Relaxed structures from a DFT study of interstitial H in amorphous InGaZnO4 of low density (4.75 g/cm³)

They can include metastable forms and reference structures, such as a clean host or a free molecule. Learned potentials proposed many of the starting structures, and made any amorphous part.

A periodic cell (Ga24HIn24O96Zn24, charge +1), relaxed in HSE06:
169
Lattice="13.9184 0 0 0 13.9184 0 0 0 13.9184" pbc="T T T"
O 4.198 0.525 0.02
O 6.369 2.18 0.116
O 1.484 6.247 0.251
In 0.133 4.468 0.404
Ga 10.368 10.739 0.455
O 12.239 11.53 0.461
O 0.637 0.283 0.641
O 9.8 12.549 0.567
O 13.273 8.691 0.676
O 5.867 11.844 0.653
In 0.313 10.516 0.768
In 6.07 0.158 1.017
O 11.529 0.714 1.016
O 9.019 2.702 0.976
O 6.612 5.173 1.123
O 10.427 7.066 1.313
O 12.89 2.969 1.388
In 7.065 10.379 1.363
Zn 7.3 3.395 1.549
Ga 13.263 1.19 1.566
O 4.613 7.809 1.657
In 10.843 2.848 1.849
In 0.567 7.367 1.818
O 13.416 5.642 1.949
O 7.431 8.445 1.875
O 2.495 12.441 1.946
Zn 9.825 13.859 1.999
O 1.907 9.08 2.141
O 10.416 10.066 2.198
O 7.8 0.33 2.377
Zn 11.668 5.967 2.421
In 6.329 6.727 2.442
Zn 12.037 11.463 2.444
O 13.907 11.147 2.725
In 9.314 7.982 2.758
Ga 3.604 8.818 2.774
O 7.883 11.443 2.981
O 5.357 13.327 3.024
Ga 3.924 12.209 3.052
O 10.732 4.42 3.158
O 13.534 0.63 3.279
O 4.585 10.442 3.268
O 10.752 12.543 3.317
O 10.343 1.39 3.438
O 7.234 3.209 3.467
In 0.911 12.927 3.486
O 8.236 6.219 3.598
Ga 7.086 12.968 3.561
Zn 0.77 9.647 3.737
Ga 9.565 10.997 3.688
O 13.844 7.965 3.776
O 5.455 5.747 4.047
In 8.413 1.704 4.107
O 10.898 6.966 4.068
Ga 9.811 5.467 4.308
O 9.068 9.264 4.311
In 11.877 0.035 4.474
O 3.712 8.272 4.546
O 2.778 12.672 4.508
Zn 12.22 8.149 4.723
In 7.067 4.678 4.899
Ga 5.204 9.834 4.974
O 13.435 12.634 5.065
O 7.701 13.802 5.092
O 6.348 8.406 5.319
O 1.357 10.243 5.484
O 9.723 11.43 5.486
O 6.764 10.888 5.582
Ga 7.917 9.316 5.708
O 9.091 4.689 5.779
In 5.055 6.779 5.776
O 12.064 9.654 5.846
Ga 2.652 11.559 5.921
O 7.603 2.391 6.078
O 10.795 0.456 6.16
Zn 13.422 11.065 6.154
Zn 9.385 13.116 6.189
In 2.575 8.701 6.326
O 4.048 10.407 6.269
O 6.365 5.454 6.719
Ga 10.572 10.282 6.668
In 6.668 0.75 6.837
O 5.303 13.06 6.991
O 9.072 9.209 7.121
O 3.751 7.301 7.225
Ga 6.509 11.685 7.189
In 8.833 3.473 7.388
O 2.282 12.141 7.596
O 7.968 13.019 7.6
Zn 11.245 0.964 7.906
O 13.632 11.181 8.035
Zn 3.771 13.151 8.092
O 10.569 11.326 8.196
O 1.962 9.094 8.258
O 10.074 2.324 8.441
H 8.248 12.986 8.519
Zn 6.458 5.422 8.627
O 6.949 10.611 8.575
Ga 1.367 10.784 8.623
O 6.155 1.234 8.74
Zn 8.936 10.23 8.799
Zn 3.6 8.238 9.021
Zn 12.26 12.089 9.029
O 7.735 3.803 9.105
O 12.297 0.182 9.222
O 5.114 4.171 9.396
Ga 6.272 2.81 9.672
O 3.624 13.896 9.797
O 4.302 9.857 9.964
O 7.225 6.556 10.08
Ga 5.962 10.534 10.131
Zn 5.604 0.059 10.219
O 4.468 6.947 10.168
O 0.592 2.097 10.281
Zn 9.853 2.885 10.283
Zn 2.389 1.347 10.39
O 1.737 11.072 10.398
Ga 12.776 1.403 10.504
O 9.967 4.931 10.539
O 9.497 9.92 10.575
O 11.791 2.907 10.809
In 3.959 4.992 10.85
O 12.529 11.212 10.78
O 6.147 12.235 10.812
O 2.001 5.616 10.944
Ga 5.941 7.533 11.033
Zn 2.688 12.623 10.983
Ga 8.437 5.68 11.129
O 3.134 2.917 11.228
O 5.939 1.792 11.28
O 6.684 9.22 11.27
Ga 10.879 10.85 11.322
In 1.116 3.79 11.372
In 11.713 4.851 11.647
Zn 3.213 10.039 11.606
Zn 0.243 10.623 11.574
O 8.929 2.046 11.828
O 13.895 8.655 11.872
O 10.261 12.486 11.898
O 1.999 0.215 12.084
O 12.922 0.56 12.178
In 8.585 9.009 12.16
O 7.601 4.528 12.319
O 13.634 5.059 12.288
In 1.315 7.084 12.266
O 3.738 11.793 12.437
Ga 7.347 1.551 12.521
O 11.593 6.93 12.462
O 8.794 7.011 12.499
O 2.911 8.425 12.566
Zn 5.603 12.204 12.69
O 4.665 4.404 12.773
O 5.734 6.985 12.799
Ga 0.613 1.1 12.914
In 4.408 2.328 12.864
O 10.931 9.659 12.879
Zn 8.622 12.521 12.94
Ga 12.421 8.449 12.953
O 7.143 13.693 13.029
Zn 9.15 3.482 13.146
O 1.158 11.43 13.167
O 1.062 2.858 13.273
Ga 6.213 5.255 13.285
In 11.611 13.302 13.322
O 10.637 4.642 13.482
Ga 10.206 6.44 13.576
Zn 4.171 7.707 13.736
O 8.483 10.434 13.669
In 2.568 12.972 13.852

A periodic cell (Ga24HIn24O96Zn24, charge +1), relaxed in r2SCAN:
169
Lattice="13.9184 0 0 0 13.9184 0 0 0 13.9184" pbc="T T T"
O 4.188 0.509 0.021
O 6.363 2.18 0.09
O 1.526 6.233 0.282
In 0.161 4.456 0.43
Ga 10.342 10.745 0.432
O 12.244 11.507 0.429
O 9.796 12.57 0.506
O 0.625 0.26 0.643
O 5.83 11.847 0.635
O 13.267 8.674 0.706
In 0.355 10.491 0.795
O 9.01 2.634 0.94
In 6.073 0.152 0.996
O 11.513 0.742 0.965
O 6.647 5.155 1.129
O 10.435 7.13 1.293
In 7.052 10.395 1.346
O 12.915 2.966 1.407
Zn 7.316 3.364 1.538
Ga 13.241 1.172 1.563
O 4.622 7.814 1.67
In 10.841 2.88 1.804
In 0.587 7.355 1.844
Zn 9.783 0 1.925
O 7.447 8.464 1.857
O 13.409 5.641 1.969
O 2.462 12.388 1.95
O 1.902 9.114 2.126
O 10.386 10.081 2.184
O 7.792 0.335 2.329
Zn 11.651 6.006 2.373
In 6.36 6.73 2.446
Zn 12.022 11.494 2.389
In 9.331 8.052 2.764
Ga 3.593 8.789 2.806
O 13.867 11.136 2.757
O 7.869 11.447 2.991
O 5.339 13.315 3.013
O 10.698 4.467 3.098
Ga 3.906 12.201 3.053
O 10.724 12.583 3.211
O 13.475 0.588 3.275
O 4.554 10.425 3.316
O 10.365 1.413 3.405
O 7.291 3.219 3.453
In 0.879 12.922 3.502
Ga 7.083 12.997 3.548
O 8.236 6.29 3.603
Zn 0.789 9.649 3.74
Ga 9.57 11.057 3.689
O 13.881 7.961 3.82
O 5.466 5.719 4.036
O 10.909 6.997 4.049
In 8.457 1.713 4.155
Ga 9.797 5.498 4.281
O 9.106 9.321 4.361
In 11.788 0.013 4.481
O 3.556 8.11 4.517
O 2.756 12.677 4.515
Zn 12.242 8.131 4.734
In 7.065 4.651 4.922
Ga 5.265 9.96 5.015
O 7.728 13.821 5.049
O 13.408 12.66 5.138
O 6.313 8.442 5.25
O 1.306 10.262 5.507
O 9.97 11.526 5.45
O 6.8 10.926 5.612
In 5.031 6.793 5.737
Ga 7.893 9.318 5.713
O 9.105 4.714 5.763
Ga 2.639 11.557 5.923
O 12.123 9.543 5.997
Zn 13.382 11.024 6.038
O 7.605 2.42 6.099
O 10.704 0.477 6.164
O 3.983 10.35 6.25
In 2.534 8.646 6.286
Zn 9.348 13.048 6.388
Ga 10.568 10.262 6.649
O 6.38 5.507 6.724
In 6.767 0.687 6.885
O 5.271 13.019 6.942
O 9.04 9.292 7.135
O 3.768 7.31 7.244
Ga 6.629 11.773 7.252
In 8.836 3.508 7.398
O 2.242 12.145 7.61
O 7.95 13.012 7.661
Zn 11.192 0.999 7.883
O 13.625 11.008 8.083
Zn 3.811 13.149 8.079
O 1.915 9.041 8.247
O 10.646 11.294 8.2
H 13.165 10.194 8.34
O 10.174 2.451 8.451
Zn 6.453 5.455 8.622
O 6.893 10.515 8.553
O 6.018 1.286 8.693
Ga 1.538 10.76 8.658
Zn 8.878 10.404 8.798
Zn 3.609 8.23 9.001
O 7.736 3.814 9.134
Zn 12.121 12.218 9.108
O 12.291 0.219 9.187
O 5.111 4.223 9.394
Ga 6.24 2.829 9.653
O 3.607 13.88 9.782
O 4.208 9.899 9.925
O 7.202 6.571 10.092
Ga 5.902 10.527 10.097
Zn 5.64 0.052 10.153
O 4.431 6.98 10.203
O 0.593 2.093 10.253
Zn 9.846 2.9 10.296
Zn 2.389 1.337 10.367
O 1.707 11.096 10.425
Ga 12.779 1.422 10.502
O 9.461 9.921 10.542
O 9.961 4.929 10.573
O 12.523 11.105 10.67
O 6.089 12.228 10.782
O 11.792 2.906 10.87
In 3.948 5.006 10.866
O 1.981 5.627 10.928
Zn 2.732 12.621 10.99
Ga 8.407 5.664 11.127
Ga 5.917 7.532 11.065
O 3.127 2.917 11.196
O 5.93 1.788 11.256
O 6.601 9.243 11.297
Ga 10.871 10.8 11.299
In 1.107 3.789 11.363
Zn 3.211 10.021 11.636
Zn 0.217 10.628 11.604
In 11.71 4.858 11.695
O 8.945 2.035 11.816
O 10.298 12.469 11.831
O 13.87 8.66 11.885
O 2.021 0.218 12.081
O 12.954 0.507 12.131
In 8.537 9.01 12.136
O 7.574 4.499 12.31
O 13.649 5.09 12.318
In 1.287 7.068 12.284
O 3.737 11.764 12.446
Ga 7.345 1.551 12.49
O 11.566 6.926 12.472
O 8.749 7.003 12.503
O 2.883 8.427 12.601
Zn 5.614 12.195 12.664
In 4.394 2.31 12.843
O 4.634 4.399 12.798
O 5.714 6.972 12.827
Ga 0.62 1.08 12.912
O 10.916 9.645 12.865
Zn 8.639 12.536 12.854
Ga 12.404 8.439 12.988
O 7.144 13.68 12.983
Zn 9.131 3.475 13.137
O 1.14 11.43 13.16
O 1.064 2.842 13.264
Ga 6.197 5.234 13.302
In 11.615 13.295 13.299
O 10.611 4.64 13.539
Ga 10.162 6.447 13.584
O 8.469 10.459 13.636
Zn 4.146 7.696 13.761
In 2.57 12.96 13.859

A periodic cell (Ga24HIn24O96Zn24, charge +1), relaxed in HSE06:
169
Lattice="13.9184 0 0 0 13.9184 0 0 0 13.9184" pbc="T T T"
O 6.381 2.173 0.06
O 1.493 6.232 0.277
In 0.113 4.461 0.429
Ga 10.354 10.75 0.433
O 12.237 11.531 0.461
O 9.793 12.568 0.514
O 5.889 11.826 0.577
O 0.609 0.29 0.68
O 13.287 8.698 0.692
In 0.336 10.523 0.796
In 6.071 0.137 0.935
O 11.499 0.74 1.026
O 9.031 2.694 0.977
O 6.622 5.159 1.123
O 10.41 7.123 1.3
In 7.099 10.401 1.327
O 12.882 2.974 1.452
Ga 13.229 1.188 1.61
Zn 7.308 3.373 1.552
O 4.63 7.817 1.674
In 0.576 7.358 1.827
In 10.824 2.851 1.909
O 13.378 5.664 1.94
O 7.445 8.476 1.863
O 2.425 12.378 1.924
Zn 9.762 13.895 1.959
O 1.906 9.091 2.123
O 10.353 10.096 2.19
O 7.762 0.321 2.281
Zn 11.621 5.991 2.381
In 6.363 6.732 2.431
Zn 11.997 11.462 2.423
In 9.323 8.058 2.765
Ga 3.587 8.765 2.814
O 13.859 11.121 2.757
O 5.283 13.291 2.91
O 7.834 11.459 2.995
Ga 3.861 12.182 3.029
O 10.709 4.458 3.167
O 10.706 12.571 3.24
O 13.449 0.579 3.315
O 4.514 10.416 3.337
O 10.315 1.391 3.48
O 7.279 3.228 3.475
In 0.845 12.912 3.506
Ga 7.009 13.011 3.5
O 8.237 6.295 3.584
Zn 0.796 9.627 3.72
Ga 9.522 11.073 3.714
O 13.896 7.934 3.811
O 5.473 5.735 4.021
O 10.894 7.01 4.057
In 8.386 1.684 4.169
Ga 9.787 5.52 4.301
O 9.077 9.318 4.363
O 3.522 8.074 4.515
O 2.72 12.653 4.495
In 11.762 13.896 4.515
Zn 12.281 8.065 4.758
In 7.06 4.676 4.915
Ga 5.256 9.956 5.023
O 7.509 13.883 4.991
O 13.383 12.606 5.118
O 6.282 8.428 5.275
O 1.298 10.231 5.499
O 9.947 11.495 5.47
O 6.794 10.89 5.626
In 4.998 6.776 5.722
Ga 7.871 9.29 5.718
O 9.069 4.803 5.797
Ga 2.618 11.533 5.902
O 12.133 9.481 6.028
Zn 13.382 10.983 6.046
O 7.686 2.404 6.125
O 3.956 10.33 6.234
O 10.838 0.366 6.285
In 2.525 8.629 6.28
Ga 10.557 10.182 6.597
O 6.333 5.49 6.707
Zn 9.682 12.849 6.833
In 6.815 0.668 6.87
O 5.297 13.003 6.991
O 9.047 9.235 7.132
O 3.733 7.278 7.224
Ga 6.667 11.78 7.239
In 8.86 3.546 7.388
O 2.235 12.133 7.585
O 7.983 13.011 7.646
Zn 11.316 1.165 7.896
O 13.625 11.003 8.083
O 10.615 11.377 8.097
Zn 3.79 13.159 8.056
O 1.909 9.035 8.232
O 10.274 2.598 8.422
H 13.175 10.196 8.364
O 6.912 10.511 8.537
Zn 6.445 5.44 8.61
Ga 1.547 10.752 8.643
O 6.031 1.278 8.656
Zn 8.876 10.324 8.792
Zn 3.603 8.194 8.987
O 7.735 3.799 9.105
Zn 12.147 12.247 9.093
O 12.307 0.251 9.218
O 5.101 4.203 9.38
Ga 6.24 2.817 9.609
O 3.578 13.891 9.766
O 4.218 9.859 9.915
Zn 5.622 0.056 10.117
O 7.212 6.564 10.076
Ga 5.898 10.514 10.06
O 4.445 6.952 10.193
O 0.583 2.12 10.28
Zn 9.862 2.95 10.286
Zn 2.374 1.351 10.383
O 1.718 11.097 10.405
Ga 12.778 1.441 10.55
O 9.979 4.982 10.541
O 9.501 9.944 10.536
O 12.524 11.093 10.622
O 6.047 12.216 10.741
In 3.949 4.987 10.849
O 11.791 2.926 10.89
O 1.993 5.618 10.954
Ga 5.928 7.522 11.044
Zn 2.719 12.635 10.99
Ga 8.431 5.694 11.125
O 5.938 1.793 11.223
O 3.12 2.917 11.23
O 6.622 9.234 11.252
Ga 10.898 10.825 11.321
In 1.107 3.797 11.393
Zn 3.218 10.019 11.62
Zn 0.225 10.629 11.579
In 11.711 4.89 11.675
O 8.949 2.07 11.806
O 13.904 8.657 11.878
O 10.337 12.488 11.858
O 1.983 0.215 12.095
In 8.539 9.034 12.099
O 12.934 0.538 12.183
O 7.616 4.542 12.322
O 13.637 5.085 12.316
In 1.317 7.074 12.292
O 3.717 11.768 12.444
Ga 7.353 1.558 12.451
O 11.584 6.957 12.465
O 8.78 7.05 12.473
O 2.91 8.421 12.593
Zn 5.605 12.177 12.625
In 4.43 2.32 12.829
O 4.671 4.4 12.761
O 5.74 6.985 12.812
Ga 0.609 1.095 12.949
O 10.964 9.678 12.865
Zn 8.658 12.553 12.856
O 7.153 13.686 12.93
Ga 12.436 8.454 12.973
Zn 9.159 3.483 13.156
O 1.11 11.445 13.158
O 1.029 2.859 13.287
Ga 6.216 5.246 13.288
In 11.613 13.318 13.352
O 10.614 4.687 13.493
Ga 10.177 6.483 13.568
O 8.5 10.447 13.614
Zn 4.184 7.711 13.757
In 2.563 12.966 13.848
O 4.192 0.514 13.897

A periodic cell (Ga24HIn24O96Zn24, charge +1), relaxed in r2SCAN:
169
Lattice="13.9184 0 0 0 13.9184 0 0 0 13.9184" pbc="T T T"
O 6.38 2.175 0.072
O 1.553 6.217 0.286
In 0.155 4.441 0.434
Ga 10.362 10.754 0.436
O 12.255 11.5 0.479
O 9.816 12.587 0.485
O 5.856 11.84 0.578
O 0.618 0.262 0.667
O 13.321 8.691 0.679
O 9.028 2.634 0.945
In 0.416 10.511 0.877
In 6.086 0.137 0.956
O 11.518 0.751 1.028
O 6.647 5.15 1.122
O 10.434 7.162 1.264
In 7.069 10.401 1.318
O 12.928 2.964 1.457
Zn 7.328 3.36 1.536
Ga 13.26 1.172 1.621
O 4.604 7.797 1.674
In 0.602 7.348 1.834
O 7.442 8.466 1.821
In 10.845 2.844 1.856
O 13.377 5.664 1.916
O 2.416 12.318 1.926
Zn 9.763 13.905 1.947
O 1.897 9.118 2.14
O 10.352 10.086 2.182
O 7.78 0.316 2.303
Zn 11.623 6.003 2.341
In 6.356 6.729 2.437
Zn 12.003 11.437 2.448
In 9.323 8.066 2.746
Ga 3.587 8.775 2.82
O 13.844 11.094 2.816
O 5.29 13.292 2.936
O 7.83 11.453 2.985
Ga 3.866 12.173 3.031
O 10.688 4.469 3.095
O 10.695 12.566 3.212
O 13.456 0.564 3.326
O 4.547 10.411 3.311
O 10.342 1.391 3.463
O 7.3 3.223 3.451
Ga 7.02 13.003 3.529
O 8.229 6.305 3.572
In 0.831 12.88 3.579
Ga 9.519 11.077 3.711
O 13.901 7.911 3.81
Zn 0.782 9.611 3.796
O 5.463 5.716 4.03
O 10.896 7.003 4.014
In 8.419 1.689 4.179
Ga 9.782 5.513 4.264
O 9.091 9.321 4.356
O 3.53 8.09 4.526
O 2.74 12.653 4.506
In 11.744 13.88 4.523
Zn 12.255 8.096 4.706
In 7.058 4.652 4.919
Ga 5.271 9.959 5.009
O 7.56 13.87 5.019
O 6.304 8.427 5.239
O 13.341 12.593 5.159
O 1.311 10.261 5.529
O 9.916 11.524 5.468
O 6.81 10.906 5.609
In 5.008 6.787 5.731
Ga 7.884 9.295 5.713
O 9.089 4.78 5.766
O 12.117 9.521 5.928
Ga 2.651 11.554 5.941
O 7.642 2.442 6.122
O 3.997 10.343 6.244
Zn 13.4 11 6.193
O 10.762 0.397 6.274
In 2.534 8.654 6.313
Ga 10.572 10.204 6.577
O 6.365 5.505 6.721
Zn 9.62 12.868 6.818
In 6.806 0.678 6.878
O 5.29 13.01 6.973
O 9.061 9.241 7.124
Ga 6.651 11.775 7.234
O 3.766 7.304 7.257
In 8.834 3.575 7.402
O 2.264 12.148 7.617
O 7.957 13.009 7.691
Zn 11.243 1.15 7.902
O 13.572 11.112 8.116
O 10.581 11.389 8.095
Zn 3.824 13.118 8.1
O 1.92 9.081 8.259
O 10.256 2.613 8.437
O 6.906 10.488 8.523
Zn 6.432 5.471 8.615
Ga 1.384 10.79 8.624
O 6.05 1.295 8.68
Zn 8.869 10.348 8.763
Zn 12.227 12.285 8.822
Zn 3.584 8.244 9.005
O 12.249 0.243 9.215
O 7.747 3.838 9.155
O 5.107 4.22 9.378
Ga 6.25 2.837 9.638
O 3.624 13.876 9.8
O 4.246 9.879 9.932
H 12.694 10.246 9.862
Zn 5.658 0.057 10.127
O 7.188 6.575 10.089
Ga 5.929 10.525 10.07
O 4.412 6.985 10.21
O 0.591 2.074 10.266
Zn 9.862 2.94 10.298
Zn 2.391 1.32 10.379
O 1.701 11.083 10.409
Ga 12.776 1.418 10.537
O 9.474 9.898 10.51
O 9.976 4.962 10.565
O 12.537 10.894 10.573
O 6.109 12.227 10.75
O 11.805 2.914 10.902
In 3.948 4.999 10.853
O 1.979 5.609 10.911
Zn 2.726 12.602 10.974
Ga 8.401 5.658 11.108
Ga 5.903 7.536 11.062
O 5.944 1.797 11.241
O 3.126 2.909 11.199
O 6.612 9.243 11.287
Ga 10.833 10.794 11.305
In 1.105 3.776 11.361
Zn 3.274 9.996 11.617
In 11.721 4.88 11.692
Zn 0.395 10.495 11.687
O 8.967 2.051 11.803
O 13.858 8.611 11.836
O 10.403 12.472 11.823
O 2.012 0.197 12.09
In 8.526 9.004 12.127
O 12.958 0.492 12.156
O 7.586 4.502 12.311
O 13.663 5.103 12.321
In 1.292 7.032 12.283
O 3.736 11.749 12.434
Ga 7.363 1.562 12.467
O 11.563 6.947 12.459
O 8.744 7.006 12.485
O 2.858 8.433 12.609
Zn 5.625 12.185 12.62
In 4.415 2.31 12.827
O 4.644 4.4 12.782
O 5.705 6.98 12.828
Zn 8.688 12.562 12.826
Ga 0.624 1.071 12.934
O 10.956 9.671 12.853
O 7.179 13.683 12.936
Ga 12.421 8.438 12.999
Zn 9.152 3.476 13.146
O 1.11 11.451 13.195
O 1.052 2.838 13.265
Ga 6.203 5.239 13.294
In 11.661 13.301 13.377
O 10.619 4.658 13.527
Ga 10.156 6.457 13.567
O 8.504 10.474 13.603
Zn 4.123 7.68 13.766
O 4.201 0.501 13.91
In 2.589 12.956 13.857

A periodic cell (Ga24HIn24O96Zn24, charge +1), relaxed in HSE06:
169
Lattice="13.9184 0 0 0 13.9184 0 0 0 13.9184" pbc="T T T"
O 6.393 2.168 0.055
O 1.513 6.216 0.286
In 0.116 4.446 0.43
Ga 10.382 10.752 0.437
O 12.26 11.515 0.494
O 9.824 12.578 0.495
O 5.912 11.83 0.556
O 0.607 0.283 0.681
O 13.332 8.7 0.678
In 6.09 0.13 0.923
In 0.413 10.512 0.879
O 9.042 2.694 0.978
O 11.517 0.742 1.057
O 6.618 5.157 1.12
O 10.415 7.133 1.283
In 7.116 10.404 1.31
O 12.9 2.969 1.478
Zn 7.318 3.375 1.549
Ga 13.255 1.185 1.641
O 4.61 7.814 1.682
In 0.585 7.344 1.832
O 7.442 8.471 1.827
In 10.835 2.83 1.921
O 13.361 5.668 1.908
O 2.417 12.339 1.916
Zn 9.766 13.883 1.97
O 1.893 9.101 2.141
O 10.349 10.089 2.185
O 7.767 0.313 2.278
Zn 11.61 5.984 2.371
In 6.351 6.735 2.424
Zn 12.002 11.427 2.459
In 9.315 8.052 2.749
Ga 3.579 8.769 2.83
O 13.857 11.098 2.809
O 5.277 13.279 2.894
O 7.83 11.462 2.981
Ga 3.851 12.173 3.029
O 10.7 4.451 3.158
O 10.701 12.555 3.243
O 13.458 0.566 3.343
O 4.517 10.412 3.335
O 10.311 1.378 3.495
O 7.274 3.226 3.472
Ga 7 13.008 3.497
O 8.225 6.291 3.562
In 0.824 12.882 3.58
Ga 9.509 11.066 3.716
O 13.892 7.898 3.804
Zn 0.775 9.598 3.784
O 5.461 5.743 4.018
O 10.88 7.001 4.036
In 8.381 1.685 4.172
Ga 9.774 5.516 4.287
O 9.057 9.311 4.341
O 3.505 8.076 4.528
O 2.722 12.643 4.5
In 11.756 13.872 4.533
Zn 12.266 8.059 4.737
In 7.045 4.682 4.905
Ga 5.263 9.959 5.021
O 7.493 13.886 4.987
O 13.344 12.572 5.144
O 6.283 8.427 5.268
O 1.305 10.239 5.524
O 9.891 11.49 5.477
O 6.801 10.892 5.622
In 4.984 6.785 5.721
Ga 7.874 9.286 5.716
O 9.052 4.811 5.785
O 12.111 9.504 5.941
Ga 2.631 11.536 5.929
O 7.684 2.405 6.127
O 3.976 10.334 6.237
Zn 13.399 10.984 6.199
O 10.838 0.348 6.307
In 2.528 8.647 6.314
Ga 10.566 10.182 6.581
O 6.322 5.492 6.7
Zn 9.656 12.847 6.834
In 6.801 0.674 6.868
O 5.297 13.008 6.995
O 9.059 9.214 7.119
O 3.739 7.285 7.24
Ga 6.666 11.784 7.232
In 8.839 3.57 7.386
O 2.253 12.141 7.598
O 7.968 13.025 7.655
Zn 11.288 1.201 7.895
O 13.577 11.118 8.121
O 10.59 11.371 8.092
Zn 3.791 13.145 8.072
O 1.918 9.08 8.25
O 10.277 2.649 8.415
O 6.927 10.509 8.527
Zn 6.426 5.451 8.603
Ga 1.387 10.786 8.62
O 6.03 1.289 8.657
Zn 8.884 10.313 8.767
Zn 12.235 12.303 8.816
Zn 3.581 8.217 8.997
O 7.728 3.819 9.11
O 12.264 0.262 9.22
O 5.091 4.205 9.372
Ga 6.237 2.826 9.608
H 12.698 10.272 9.844
O 3.599 13.881 9.787
O 4.263 9.843 9.934
Zn 5.635 0.058 10.112
O 7.195 6.564 10.08
Ga 5.93 10.518 10.056
O 4.421 6.959 10.206
O 0.586 2.094 10.287
Zn 9.873 2.963 10.284
Zn 2.384 1.332 10.394
O 1.715 11.079 10.402
O 9.983 4.989 10.542
O 9.495 9.907 10.524
Ga 12.774 1.43 10.553
O 12.544 10.896 10.57
O 6.076 12.219 10.736
In 3.946 4.984 10.845
O 11.804 2.928 10.892
O 1.988 5.6 10.944
Ga 5.91 7.526 11.044
Zn 2.72 12.61 10.98
Ga 8.422 5.686 11.113
O 5.95 1.799 11.222
O 3.121 2.906 11.234
O 6.627 9.232 11.262
Ga 10.852 10.798 11.32
In 1.104 3.78 11.387
Zn 3.281 9.999 11.611
In 11.72 4.895 11.67
Zn 0.401 10.507 11.68
O 8.964 2.076 11.8
O 13.895 8.609 11.848
O 10.429 12.473 11.847
O 1.987 0.192 12.103
In 8.522 9.015 12.11
O 12.941 0.514 12.18
O 7.617 4.538 12.322
O 13.647 5.086 12.317
In 1.323 7.039 12.295
Ga 7.367 1.563 12.444
O 3.726 11.755 12.442
O 8.778 7.038 12.47
O 11.585 6.963 12.46
O 2.886 8.427 12.607
Zn 5.618 12.176 12.61
In 4.444 2.318 12.824
O 4.674 4.398 12.755
O 5.728 6.989 12.816
Zn 8.707 12.573 12.834
O 11 9.688 12.858
O 7.191 13.688 12.913
Ga 0.614 1.081 12.95
Ga 12.449 8.444 12.992
Zn 9.17 3.483 13.157
O 1.108 11.446 13.207
O 1.022 2.848 13.281
Ga 6.216 5.249 13.284
In 11.668 13.307 13.402
O 10.626 4.685 13.487
Ga 10.179 6.477 13.56
O 8.532 10.456 13.597
Zn 4.166 7.704 13.765
O 4.211 0.506 13.888
In 2.586 12.963 13.854
